Relaxed point defects in OC35Al2Si34 (Amm2)

Each is one defect in a periodic cell, named by the atoms that it adds and removes. Nearby atoms may have rearranged, and its site needn't be the most stable one. Unless it was free, the lattice is the bulk crystal's, which may come from another functional.

O in place of one Al atom (Al5C105O4Si102, charge -1), loosely relaxed in r2SCAN:
216
Lattice="0 0 8.7354 0 -9.2471 4.3677 27.776 0 0" pbc="T T T"
C 3.063 -0.047 0.026
C 6.182 -0.034 0.023
C 9.268 -0.021 0.017
C 12.35 -0.007 0.009
Al 0.037 -1.543 1.022
Si 3.108 -1.586 1.121
Si 6.185 -1.574 1.116
Si 9.264 -1.562 1.109
Si 12.347 -1.549 1.101
Si 15.429 -1.536 1.094
Si 18.512 -1.523 1.086
Si 21.595 -1.511 1.078
Si 24.678 -1.511 1.081
C 4.655 -4.663 2.217
C 7.731 -4.651 2.204
C 10.81 -4.638 2.196
C 13.889 -4.624 2.189
C 16.968 -4.611 2.181
C 20.044 -4.597 2.171
C 26.16 -4.6 2.205
C 1.61 -1.563 2.22
C 4.662 -1.574 2.208
C 7.734 -1.567 2.204
C 10.812 -1.555 2.197
C 13.89 -1.542 2.19
C 16.97 -1.528 2.182
C 20.049 -1.516 2.173
C 23.123 -1.504 2.167
C 26.193 -1.492 2.16
C 1.549 -4.708 2.295
Si 1.631 -3.109 3.211
Si 26.161 -3.04 3.176
Si 4.631 -6.207 3.309
Si 7.72 -6.192 3.297
Si 10.804 -6.179 3.289
Si 13.886 -6.166 3.281
Si 16.967 -6.152 3.273
Si 20.044 -6.139 3.264
Si 23.111 -6.127 3.251
Si 26.153 -6.145 3.256
Si 4.644 -3.118 3.291
Si 7.719 -3.109 3.295
Si 10.803 -3.097 3.289
Si 13.887 -3.084 3.281
Si 16.971 -3.07 3.274
Si 20.057 -3.058 3.264
Si 23.139 -3.048 3.251
Si 4.644 -0.03 3.303
Si 7.725 -0.027 3.298
Si 10.806 -0.014 3.289
Si 13.888 -0.001 3.282
Si 1.507 -6.283 3.392
O 27.761 -3.097 4.233
C 24.614 -6.115 4.348
C 15.431 -9.241 4.37
C 18.515 -9.228 4.361
C 21.604 -9.216 4.354
C 24.718 -9.209 4.366
C 27.61 -6.257 4.396
C 3.109 -6.215 4.408
C 6.191 -6.199 4.392
C 9.271 -6.185 4.384
C 12.35 -6.172 4.376
C 15.428 -6.159 4.369
C 18.504 -6.146 4.361
C 21.573 -6.134 4.353
C 3.086 -3.124 4.391
C 6.184 -3.115 4.394
C 9.268 -3.103 4.384
C 12.35 -3.09 4.377
C 15.431 -3.076 4.37
C 18.513 -3.063 4.361
C 21.598 -3.053 4.356
C 24.701 -3.039 4.353
C 3.125 -0.043 4.408
C 6.197 -0.034 4.396
C 9.274 -0.021 4.385
C 12.352 -0.008 4.377
O 27.167 -7.466 5.228
Si 21.586 -7.673 5.445
Si 24.635 -7.642 5.418
Si 21.588 -4.595 5.448
Si 24.665 -4.589 5.447
Al 0.01 -1.482 5.438
Si 21.596 -1.508 5.446
Si 24.695 -1.481 5.428
Si 3.076 -7.743 5.506
Si 6.189 -7.739 5.486
Si 9.267 -7.726 5.477
Si 12.347 -7.713 5.469
Si 15.428 -7.7 5.462
Si 18.51 -7.687 5.453
Al 0.003 -4.663 5.495
Si 3.112 -4.676 5.481
Si 6.184 -4.66 5.485
Si 9.263 -4.645 5.476
Si 12.346 -4.632 5.469
Si 15.428 -4.618 5.461
Si 18.509 -4.605 5.454
Si 3.123 -1.574 5.477
Si 6.187 -1.574 5.489
Si 9.265 -1.562 5.477
Si 12.347 -1.549 5.47
Si 15.429 -1.535 5.462
Si 18.512 -1.522 5.454
C 26.222 -7.54 6.418
C 16.969 -7.694 6.549
C 20.045 -7.682 6.542
C 23.114 -7.669 6.536
C 16.968 -4.611 6.549
C 20.045 -4.598 6.542
C 23.118 -4.584 6.537
C 16.97 -1.529 6.549
C 20.049 -1.515 6.54
C 23.132 -1.499 6.521
C 26.157 -1.514 6.545
C 4.675 -7.75 6.569
C 1.683 -7.729 6.632
C 7.741 -7.734 6.572
C 10.814 -7.72 6.564
C 13.891 -7.707 6.557
C 4.656 -4.663 6.577
C 7.733 -4.651 6.572
C 1.623 -4.638 6.584
C 10.811 -4.638 6.564
C 13.889 -4.624 6.557
C 26.155 -4.549 6.563
C 1.632 -1.6 6.55
C 4.663 -1.589 6.582
C 7.737 -1.57 6.574
C 10.812 -1.556 6.565
C 13.891 -1.542 6.557
Si 1.676 -6.219 7.529
Si 1.581 -9.236 7.627
Si 16.971 -9.235 7.642
Si 20.056 -9.223 7.634
Si 23.145 -9.209 7.622
Si 26.299 -9.181 7.551
Si 13.887 -6.166 7.649
Si 16.971 -6.153 7.641
Si 20.056 -6.14 7.632
Si 23.143 -6.128 7.624
Si 26.19 -6.077 7.562
Si 1.563 -3.112 7.646
Si 13.887 -3.084 7.649
Si 16.969 -3.07 7.641
Si 20.052 -3.056 7.632
Si 23.144 -3.042 7.627
Si 26.228 -3.032 7.632
Si 1.584 -0.066 7.579
Si 13.888 -0.001 7.649
Si 4.631 -6.211 7.665
Si 7.717 -6.194 7.662
Si 10.803 -6.179 7.656
Si 4.635 -3.129 7.68
Si 7.722 -3.111 7.665
Si 10.805 -3.097 7.657
Si 4.627 -0.042 7.668
Si 7.718 -0.027 7.663
Si 10.803 -0.014 7.657
O 0.026 -0.235 8.384
C 0.014 -9.235 8.588
O 27.731 -6.148 8.62
C 0.003 -3.105 8.606
C 15.43 -9.241 8.737
C 18.51 -9.228 8.729
C 21.593 -9.217 8.72
C 24.703 -9.179 8.67
C 12.349 -6.172 8.744
C 15.43 -6.159 8.737
C 18.512 -6.146 8.729
C 21.598 -6.135 8.723
C 24.712 -6.136 8.724
C 12.35 -3.09 8.745
C 15.429 -3.076 8.737
C 18.508 -3.063 8.728
C 21.587 -3.047 8.716
C 24.664 -3.045 8.731
C 3.067 -6.189 8.8
C 6.181 -6.199 8.762
C 9.267 -6.186 8.752
C 3.1 -3.133 8.786
C 6.192 -3.118 8.762
C 9.271 -3.103 8.752
Al 0.004 -7.744 9.803
Si 9.263 -7.727 9.845
Si 12.346 -7.714 9.837
Si 15.429 -7.7 9.829
Si 18.511 -7.688 9.821
Si 21.593 -7.68 9.814
Si 24.688 -7.687 9.814
Al -0.001 -4.583 9.819
Si 9.262 -4.645 9.844
Si 12.346 -4.631 9.836
Si 15.428 -4.618 9.829
Si 18.509 -4.603 9.82
Si 21.587 -4.588 9.809
Si 24.671 -4.577 9.817
Si 3.096 -7.755 9.866
Si 6.181 -7.742 9.855
Si 3.085 -4.668 9.895
Si 6.179 -4.657 9.853
C 4.654 -7.743 10.947
C 7.732 -7.732 10.94
C 10.811 -7.72 10.932
C 13.89 -7.707 10.924
C 16.969 -7.694 10.917
C 20.047 -7.681 10.909
C 23.124 -7.673 10.896
C 26.167 -7.673 10.931
C 23.111 -4.59 10.895
C 1.587 -7.746 10.973
Si 26.229 -9.221 11.949
Si 16.973 -9.235 12.009
Si 20.061 -9.222 12
Si 23.158 -9.214 11.99

O in place of one Si atom (Al6C105O4Si101, charge +2), loosely relaxed in r2SCAN:
216
Lattice="0 0 8.7354 0 -9.2471 4.3677 27.776 0 0" pbc="T T T"
C 3.074 -0.005 0.017
C 6.188 -0.004 0.036
C 9.271 -0.002 0.023
C 12.353 -0.001 0.013
C 15.432 0 0.001
Al 27.718 -1.571 1.024
Si 6.203 -1.55 1.119
Si 24.634 -1.556 1.058
Si 3.113 -1.507 1.135
Si 9.28 -1.547 1.111
Si 12.355 -1.545 1.102
Si 15.429 -1.544 1.092
Si 18.503 -1.544 1.082
Si 21.571 -1.545 1.071
C 1.602 -4.577 2.224
C 4.644 -4.636 2.219
C 7.729 -4.627 2.208
C 10.811 -4.626 2.2
C 13.891 -4.625 2.189
C 4.651 -1.543 2.212
C 7.733 -1.545 2.208
C 10.812 -1.543 2.2
C 13.892 -1.542 2.19
C 16.969 -1.541 2.179
C 20.045 -1.541 2.169
C 23.113 -1.541 2.158
C 26.143 -1.54 2.163
C 1.519 -1.406 2.23
Si 26.09 -3.088 3.147
O 1.334 -0.002 3.085
Si 23.117 -6.166 3.25
Si 26.208 -6.173 3.241
Si 23.11 -3.085 3.244
Si 23.122 -0.003 3.249
Si 26.192 -0.002 3.197
Si 1.552 -6.15 3.286
Si 4.647 -6.169 3.33
Si 7.738 -6.165 3.305
Si 10.817 -6.167 3.292
Si 13.892 -6.167 3.281
Si 16.967 -6.166 3.27
Si 20.04 -6.166 3.259
Si 4.648 -3.092 3.302
Si 7.734 -3.088 3.299
Si 10.814 -3.087 3.291
Si 13.892 -3.086 3.281
Si 16.968 -3.085 3.27
Si 20.042 -3.085 3.258
Si 1.602 -3.036 3.261
Si 4.703 -0.006 3.282
Si 7.756 -0.003 3.289
Si 10.821 -0.003 3.288
Si 13.894 -0.003 3.28
Si 16.969 -0.002 3.271
Si 20.044 -0.002 3.26
C 0.095 -0.003 4.071
C 27.768 -6.172 4.22
O 0.034 -3.083 4.243
C 21.584 -6.167 4.346
C 24.661 -6.172 4.338
C 21.592 -0.002 4.35
C 24.684 -0.002 4.347
C 3.081 -6.193 4.424
C 6.189 -6.167 4.404
C 9.272 -6.165 4.389
C 12.353 -6.166 4.38
C 15.431 -6.165 4.368
C 18.508 -6.166 4.358
C 3.07 -3.085 4.412
C 6.177 -3.086 4.396
C 9.266 -3.085 4.388
C 12.351 -3.083 4.378
C 15.431 -3.082 4.368
C 18.511 -3.083 4.358
C 21.592 -3.084 4.351
C 24.692 -3.086 4.358
C 6.222 -0.005 4.415
C 9.276 -0.003 4.393
C 12.354 -0.001 4.381
C 15.432 0.001 4.369
C 18.511 0 4.359
C 3.387 -0.005 4.569
Si 18.502 -7.707 5.45
Si 21.571 -7.706 5.439
Si 24.633 -7.696 5.426
Al 27.718 -7.683 5.393
Al 27.767 -4.691 5.441
Si 18.503 -4.626 5.449
Si 21.573 -4.629 5.438
Si 24.647 -4.641 5.435
Al 0.045 -1.498 5.382
Si 18.505 -1.544 5.449
Si 21.578 -1.542 5.44
Si 24.658 -1.534 5.434
Si 3.111 -7.753 5.506
Si 6.204 -7.706 5.488
Si 9.28 -7.707 5.479
Si 12.355 -7.708 5.47
Si 15.429 -7.708 5.46
Si 3.105 -4.656 5.503
Si 6.197 -4.625 5.496
Si 9.277 -4.626 5.481
Si 12.354 -4.626 5.47
Si 15.429 -4.626 5.459
Si 3.135 -1.571 5.52
Si 6.215 -1.553 5.491
Si 9.283 -1.547 5.48
Si 12.356 -1.545 5.47
Si 15.431 -1.544 5.46
C 16.969 -7.706 6.548
C 20.044 -7.707 6.537
C 23.112 -7.71 6.526
C 26.141 -7.709 6.532
C 16.969 -4.623 6.546
C 20.045 -4.624 6.536
C 23.115 -4.627 6.524
C 26.16 -4.611 6.545
C 16.97 -1.541 6.547
C 20.047 -1.542 6.536
C 23.123 -1.545 6.523
C 26.194 -1.539 6.507
C 1.518 -7.85 6.605
C 4.652 -7.714 6.58
C 7.733 -7.708 6.576
C 10.813 -7.707 6.568
C 13.892 -7.706 6.559
C 1.598 -4.679 6.591
C 4.644 -4.623 6.587
C 7.73 -4.626 6.577
C 10.811 -4.625 6.568
C 13.892 -4.623 6.557
C 1.615 -1.56 6.57
C 4.686 -1.548 6.596
C 7.741 -1.547 6.581
C 10.814 -1.543 6.569
C 13.893 -1.541 6.557
Si 26.089 -6.161 7.515
Si 26.119 -0.001 7.501
Si 1.599 -6.217 7.632
Si 13.891 -6.166 7.649
Si 16.968 -6.166 7.638
Si 20.042 -6.166 7.626
Si 23.11 -6.167 7.612
Si 13.892 -3.085 7.649
Si 16.967 -3.085 7.638
Si 20.04 -3.085 7.627
Si 23.117 -3.086 7.617
Si 26.207 -3.077 7.608
Si 1.627 -0.005 7.563
Si 13.893 -0.003 7.649
Si 16.969 -0.002 7.638
Si 20.044 -0.002 7.626
Si 23.116 -0.003 7.609
Si 4.648 -6.168 7.672
Si 7.734 -6.167 7.667
Si 10.814 -6.166 7.659
Si 1.552 -3.106 7.655
Si 4.646 -3.091 7.695
Si 7.739 -3.091 7.671
Si 10.816 -3.086 7.66
Si 4.667 -0.006 7.673
Si 7.74 -0.005 7.668
Si 10.817 -0.003 7.659
O 0.033 -6.171 8.612
C 27.768 -3.084 8.587
O 0.001 -0.003 8.566
C 12.351 -6.166 8.747
C 15.432 -6.165 8.736
C 18.511 -6.165 8.726
C 21.592 -6.166 8.719
C 24.692 -6.166 8.727
C 12.352 -3.084 8.747
C 15.431 -3.082 8.735
C 18.508 -3.082 8.725
C 21.584 -3.083 8.713
C 24.661 -3.08 8.705
C 18.512 0 8.726
C 21.595 -0.001 8.717
C 24.702 -0.002 8.712
C 3.07 -6.174 8.781
C 6.177 -6.171 8.766
C 9.266 -6.168 8.757
C 3.082 -3.069 8.789
C 6.188 -3.088 8.768
C 9.271 -3.086 8.757
Al 0.045 -7.756 9.752
Si 9.283 -7.707 9.849
Si 12.356 -7.708 9.838
Si 15.431 -7.708 9.828
Si 18.505 -7.708 9.817
Si 21.578 -7.71 9.808
Si 24.658 -7.719 9.802
Si 9.277 -4.627 9.848
Si 12.354 -4.626 9.838
Si 15.429 -4.625 9.827
Si 18.503 -4.624 9.816
Si 21.573 -4.622 9.806
Si 24.647 -4.611 9.803
Al 27.769 -4.563 9.811
Si 3.137 -7.688 9.89
Si 6.215 -7.705 9.863
Si 3.105 -4.602 9.87
Si 6.194 -4.632 9.864
C 1.613 -7.694 10.939
C 10.815 -7.708 10.937
C 13.893 -7.706 10.926
C 16.971 -7.705 10.915
C 20.048 -7.707 10.905
C 23.124 -7.707 10.892
C 26.195 -7.709 10.876
C 16.969 -4.623 10.914
C 20.045 -4.624 10.904
C 23.115 -4.625 10.892
C 26.16 -4.637 10.913
C 4.688 -7.707 10.97
C 7.741 -7.707 10.951

O in place of one Si atom (Al6C105O4Si101, charge -2), loosely relaxed in r2SCAN:
216
Lattice="0 0 8.7354 0 -9.2471 4.3677 27.776 0 0" pbc="T T T"
C 12.372 0.001 0.001
C 15.436 0 0.007
C 18.503 0 0.014
C 21.569 0 0.023
C 24.628 -0.001 0.035
O 27.432 -0.001 0.03
Al 27.764 -1.535 1.048
Si 24.656 -1.551 1.121
Si 3.064 -1.53 1.131
Si 6.198 -1.49 1.058
Si 9.269 -1.535 1.085
Si 12.351 -1.54 1.093
Si 15.429 -1.541 1.099
Si 18.507 -1.542 1.106
Si 21.581 -1.543 1.114
C 10.82 -4.621 2.185
C 13.895 -4.623 2.188
C 16.967 -4.623 2.193
C 20.04 -4.623 2.201
C 23.111 -4.623 2.206
C 26.163 -4.622 2.219
C 4.662 -1.561 2.17
C 7.757 -1.561 2.19
C 10.825 -1.542 2.184
C 13.896 -1.542 2.188
C 16.967 -1.541 2.194
C 20.036 -1.542 2.203
C 23.101 -1.543 2.209
C 26.147 -1.541 2.227
C 1.546 -1.572 2.254
Si 1.624 -3.112 3.177
Si 4.663 -3.115 3.24
Si 26.151 -3.076 3.223
Si 4.657 0 3.227
Si 7.756 0.001 3.24
Si 4.648 -6.281 3.287
Si 1.587 -6.195 3.257
Si 7.724 -6.175 3.266
Si 10.807 -6.165 3.274
Si 13.888 -6.165 3.279
Si 16.969 -6.165 3.286
Si 20.05 -6.165 3.293
Si 23.134 -6.166 3.298
Si 26.227 -6.17 3.279
Si 7.739 -3.082 3.269
Si 10.809 -3.081 3.277
Si 13.89 -3.082 3.28
Si 16.971 -3.083 3.286
Si 20.053 -3.083 3.293
Si 23.134 -3.083 3.298
Si 10.814 0 3.273
Si 13.891 0 3.279
Si 16.969 0 3.286
Si 20.047 0 3.294
Si 23.127 -0.001 3.3
Si 26.209 0.001 3.289
C 0.016 -6.189 4.219
C 3.09 -3.135 4.323
O 27.727 -3.108 4.268
C 3.105 0 4.285
C 27.756 -0.001 4.256
C 6.311 -9.244 4.435
C 3.116 -6.195 4.38
C 6.199 -6.179 4.361
C 9.278 -6.167 4.362
C 12.357 -6.164 4.369
C 15.431 -6.164 4.374
C 18.504 -6.165 4.381
C 21.579 -6.165 4.387
C 24.659 -6.166 4.391
C 6.195 -3.082 4.361
C 9.284 -3.087 4.374
C 12.359 -3.083 4.371
C 15.433 -3.082 4.374
C 18.507 -3.083 4.382
C 21.587 -3.084 4.392
C 24.689 -3.085 4.408
C 9.291 0.001 4.364
C 12.362 0.001 4.369
C 15.432 0 4.374
C 18.503 0 4.382
C 21.573 0 4.388
C 24.646 -0.001 4.395
C 2.749 -9.244 4.65
Si 3.109 -1.564 5.318
Si 6.2 -7.754 5.426
Al 27.767 -7.714 5.416
Al -0.002 -4.694 5.437
Si 3.123 -4.644 5.448
Si 6.195 -4.623 5.443
Si 6.236 -1.505 5.417
Si 3.065 -7.714 5.5
Si 9.268 -7.713 5.453
Si 12.351 -7.707 5.461
Si 15.43 -7.706 5.466
Si 18.507 -7.706 5.474
Si 21.581 -7.704 5.481
Si 24.657 -7.698 5.489
Si 9.269 -4.628 5.458
Si 12.348 -4.624 5.462
Si 15.429 -4.624 5.466
Si 18.509 -4.624 5.474
Si 21.588 -4.627 5.482
Si 24.668 -4.64 5.487
Al 0.022 -1.468 5.49
Si 9.276 -1.538 5.46
Si 12.352 -1.541 5.461
Si 15.43 -1.541 5.466
Si 18.508 -1.541 5.474
Si 21.585 -1.54 5.481
Si 24.67 -1.527 5.491
C 4.646 -1.436 6.396
C 4.663 -7.683 6.539
C 4.668 -4.552 6.536
C 7.74 -4.621 6.548
C 1.703 -1.549 6.517
C 7.75 -1.534 6.541
C 1.549 -7.669 6.626
C 7.757 -7.685 6.559
C 10.824 -7.704 6.551
C 13.897 -7.705 6.556
C 16.967 -7.705 6.562
C 20.036 -7.705 6.57
C 23.101 -7.705 6.576
C 26.146 -7.703 6.595
C 1.608 -4.589 6.551
C 10.82 -4.626 6.553
C 13.895 -4.623 6.556
C 16.968 -4.623 6.561
C 20.04 -4.624 6.569
C 23.112 -4.625 6.574
C 26.164 -4.623 6.586
C 10.828 -1.541 6.55
C 13.898 -1.541 6.555
C 16.968 -1.541 6.562
C 20.038 -1.542 6.569
C 23.106 -1.543 6.572
C 26.157 -1.536 6.597
Si 1.621 -6.131 7.548
Si 1.523 -9.245 7.624
Si 7.739 -6.165 7.637
Si 10.809 -6.166 7.645
Si 13.889 -6.165 7.648
Si 26.15 -6.169 7.59
Si 4.662 -6.132 7.607
Si 7.724 -3.071 7.635
Si 10.808 -3.081 7.642
Si 13.889 -3.082 7.647
Si 26.226 -3.076 7.646
Si 1.586 -3.049 7.625
Si 10.82 -0.001 7.646
Si 13.895 0 7.648
Si 16.971 -6.164 7.654
Si 20.053 -6.165 7.661
Si 23.134 -6.166 7.665
Si 16.969 -3.083 7.653
Si 20.049 -3.083 7.661
Si 23.134 -3.082 7.665
Si 4.648 -2.967 7.654
Si 16.971 0 7.654
Si 20.045 0 7.661
Si 23.112 -0.001 7.666
O 27.729 -6.139 8.635
C 0.015 -3.06 8.587
C 6.227 -9.246 8.678
C 6.193 -6.164 8.729
C 9.285 -6.159 8.741
C 12.359 -6.164 8.738
C 15.433 -6.164 8.742
C 18.508 -6.164 8.749
C 3.089 -6.109 8.691
C 3.117 -3.05 8.749
C 6.199 -3.066 8.73
C 9.28 -3.08 8.729
C 12.358 -3.082 8.737
C 15.431 -3.082 8.742
C 18.504 -3.082 8.749
C 9.311 -0.001 8.724
C 21.587 -6.164 8.759
C 24.69 -6.163 8.776
C 21.579 -3.082 8.755
C 24.658 -3.083 8.758
Si 3.108 -7.681 9.684
Si 6.235 -7.741 9.786
Si 9.276 -7.708 9.827
Si 12.352 -7.706 9.829
Si 15.43 -7.705 9.834
Si 18.509 -7.706 9.841
Si 21.586 -7.708 9.849
Al -0.001 -4.554 9.805
Si 3.125 -4.603 9.817
Si 6.195 -4.623 9.812
Si 9.27 -4.619 9.825
Si 12.348 -4.623 9.83
Si 15.429 -4.623 9.834
Si 18.509 -4.623 9.841
Si 21.587 -4.621 9.849
Al 0.022 -7.78 9.858
Si 24.671 -7.722 9.858
Si 24.668 -4.608 9.855
C 4.644 -7.817 10.767
C 1.701 -7.694 10.882
C 7.751 -7.712 10.908
C 10.828 -7.705 10.919
C 13.898 -7.706 10.923
C 16.968 -7.706 10.929
C 20.038 -7.706 10.937
C 23.107 -7.705 10.939
C 1.612 -4.654 10.918
C 4.67 -4.696 10.906
C 7.739 -4.625 10.913
C 26.159 -7.709 10.964
O 4.245 -9.244 11.287
Si 2.198 -9.244 11.756
Si 7.698 -9.246 12.043
Si 26.132 -9.246 12.011

O in place of one Si atom (Al6C105O4Si101, charge +1, atomic moments summing to 0.5 μB), loosely relaxed in r2SCAN:
216
Lattice="0 0 8.7354 0 -9.2471 4.3677 27.776 0 0" pbc="T T T"
C 3.078 -0.004 0.019
C 6.191 -0.004 0.038
C 9.274 -0.003 0.027
C 12.353 -0.002 0.014
C 15.43 -0.002 0
Al 27.721 -1.575 1.018
Si 24.634 -1.557 1.057
Si 3.118 -1.505 1.138
Si 6.205 -1.548 1.124
Si 9.28 -1.546 1.116
Si 12.353 -1.545 1.104
Si 15.426 -1.544 1.09
Si 18.499 -1.544 1.08
Si 21.569 -1.546 1.072
C 1.605 -4.577 2.223
C 4.651 -4.635 2.223
C 7.735 -4.629 2.214
C 10.812 -4.626 2.202
C 13.89 -4.625 2.189
C 4.654 -1.538 2.216
C 7.736 -1.543 2.213
C 10.815 -1.543 2.204
C 13.892 -1.543 2.19
C 16.967 -1.543 2.178
C 20.041 -1.543 2.169
C 23.11 -1.541 2.158
C 26.14 -1.54 2.159
C 1.514 -1.41 2.221
Si 26.098 -3.088 3.148
O 1.298 0 3.058
Si 23.116 -6.166 3.249
Si 26.212 -6.172 3.238
Si 23.111 -3.085 3.245
Si 26.188 -0.001 3.195
Si 1.559 -6.15 3.286
Si 4.658 -6.173 3.33
Si 7.74 -6.167 3.307
Si 10.815 -6.166 3.294
Si 13.889 -6.166 3.28
Si 16.963 -6.167 3.268
Si 20.037 -6.167 3.259
Si 4.651 -3.087 3.303
Si 7.735 -3.086 3.301
Si 10.812 -3.085 3.293
Si 13.888 -3.085 3.28
Si 16.964 -3.085 3.268
Si 20.04 -3.085 3.258
Si 1.612 -3.033 3.259
Si 4.701 -0.004 3.306
Si 7.76 -0.003 3.304
Si 10.822 -0.002 3.295
Si 13.892 -0.002 3.281
Si 16.965 -0.002 3.269
Si 20.04 -0.002 3.26
Si 23.12 -0.003 3.25
C 0.083 -0.002 4.064
C 27.767 -6.168 4.217
O 0.029 -3.082 4.239
C 21.581 -6.167 4.346
C 24.66 -6.171 4.334
C 21.588 -0.002 4.35
C 24.679 -0.003 4.345
C 3.086 -6.19 4.425
C 6.196 -6.163 4.409
C 9.275 -6.168 4.393
C 12.353 -6.167 4.38
C 15.429 -6.167 4.367
C 18.505 -6.167 4.356
C 3.073 -3.081 4.417
C 6.181 -3.084 4.4
C 9.269 -3.085 4.392
C 12.351 -3.084 4.38
C 15.429 -3.084 4.367
C 18.508 -3.084 4.357
C 21.59 -3.085 4.352
C 24.693 -3.085 4.357
C 6.231 -0.004 4.404
C 9.287 -0.003 4.395
C 12.358 -0.002 4.382
C 15.432 -0.002 4.368
C 18.508 -0.002 4.358
C 3.349 -0.003 4.547
Si 18.499 -7.707 5.447
Si 21.569 -7.706 5.439
Si 24.633 -7.695 5.424
Al 27.721 -7.679 5.388
Al -0.001 -4.69 5.441
Si 18.499 -4.626 5.447
Si 21.572 -4.629 5.44
Si 24.649 -4.641 5.434
Al 0.056 -1.495 5.38
Si 18.501 -1.543 5.448
Si 21.576 -1.542 5.441
Si 24.659 -1.533 5.434
Si 3.118 -7.752 5.508
Si 6.205 -7.706 5.491
Si 9.28 -7.707 5.484
Si 12.353 -7.707 5.471
Si 15.426 -7.707 5.458
Si 3.112 -4.652 5.502
Si 6.2 -4.623 5.498
Si 9.276 -4.627 5.483
Si 12.351 -4.626 5.47
Si 15.425 -4.626 5.457
Si 3.151 -1.552 5.517
Si 6.215 -1.544 5.494
Si 9.283 -1.544 5.484
Si 12.353 -1.544 5.472
Si 15.426 -1.543 5.458
C 16.967 -7.708 6.545
C 20.04 -7.708 6.537
C 23.109 -7.711 6.526
C 26.138 -7.708 6.528
C 16.966 -4.625 6.545
C 20.041 -4.626 6.536
C 23.114 -4.628 6.524
C 26.16 -4.612 6.542
C 16.968 -1.543 6.546
C 20.044 -1.543 6.536
C 23.122 -1.545 6.524
C 26.194 -1.538 6.505
C 1.513 -7.848 6.596
C 4.656 -7.718 6.583
C 7.737 -7.71 6.581
C 10.815 -7.709 6.571
C 13.892 -7.708 6.558
C 1.602 -4.678 6.591
C 4.649 -4.621 6.59
C 7.734 -4.624 6.581
C 10.812 -4.626 6.57
C 13.89 -4.626 6.557
C 1.62 -1.561 6.571
C 4.686 -1.556 6.602
C 7.743 -1.546 6.584
C 10.816 -1.544 6.572
C 13.892 -1.543 6.558
Si 26.097 -6.161 7.516
Si 26.127 -0.001 7.502
Si 1.611 -6.22 7.629
Si 13.888 -6.167 7.648
Si 16.964 -6.167 7.636
Si 20.04 -6.167 7.626
Si 23.111 -6.168 7.613
Si 13.889 -3.085 7.648
Si 16.963 -3.085 7.636
Si 20.038 -3.085 7.627
Si 23.116 -3.087 7.617
Si 26.212 -3.078 7.606
Si 1.639 -0.003 7.556
Si 13.889 -0.002 7.648
Si 16.965 -0.002 7.636
Si 20.042 -0.002 7.626
Si 23.116 -0.003 7.61
Si 4.65 -6.169 7.67
Si 7.734 -6.167 7.669
Si 10.812 -6.167 7.66
Si 1.559 -3.103 7.654
Si 4.659 -3.083 7.698
Si 7.741 -3.087 7.675
Si 10.815 -3.086 7.661
Si 4.673 -0.004 7.667
Si 7.742 -0.003 7.671
Si 10.816 -0.003 7.662
O 0.029 -6.171 8.607
C 27.768 -3.088 8.584
O 27.769 -0.003 8.564
C 12.351 -6.167 8.748
C 15.429 -6.167 8.735
C 18.508 -6.167 8.725
C 21.59 -6.167 8.719
C 24.692 -6.166 8.724
C 12.353 -3.085 8.748
C 15.429 -3.084 8.735
C 18.505 -3.084 8.724
C 21.581 -3.084 8.714
C 24.66 -3.081 8.702
C 18.509 -0.002 8.725
C 21.592 -0.002 8.718
C 24.701 -0.002 8.71
C 3.073 -6.173 8.784
C 6.18 -6.171 8.768
C 9.269 -6.168 8.76
C 3.087 -3.067 8.791
C 6.195 -3.091 8.777
C 9.275 -3.085 8.761
Al 0.055 -7.758 9.75
Si 12.353 -7.708 9.839
Si 15.426 -7.708 9.826
Si 18.501 -7.708 9.816
Si 21.576 -7.71 9.809
Si 24.659 -7.719 9.802
Al 0 -4.565 9.809
Si 12.351 -4.626 9.838
Si 15.425 -4.625 9.825
Si 18.499 -4.625 9.815
Si 21.571 -4.623 9.807
Si 24.649 -4.611 9.802
Si 3.149 -7.703 9.885
Si 6.214 -7.711 9.862
Si 9.282 -7.708 9.852
Si 3.114 -4.603 9.869
Si 6.2 -4.632 9.866
Si 9.277 -4.626 9.85
C 1.617 -7.69 10.939
C 10.816 -7.708 10.94
C 13.892 -7.708 10.926
C 16.968 -7.708 10.913
C 20.044 -7.708 10.904
C 23.122 -7.707 10.892
C 26.195 -7.71 10.872
C 16.966 -4.625 10.913
C 20.041 -4.625 10.904
C 23.113 -4.624 10.892
C 26.159 -4.636 10.91
C 4.685 -7.699 10.971
C 7.742 -7.707 10.951
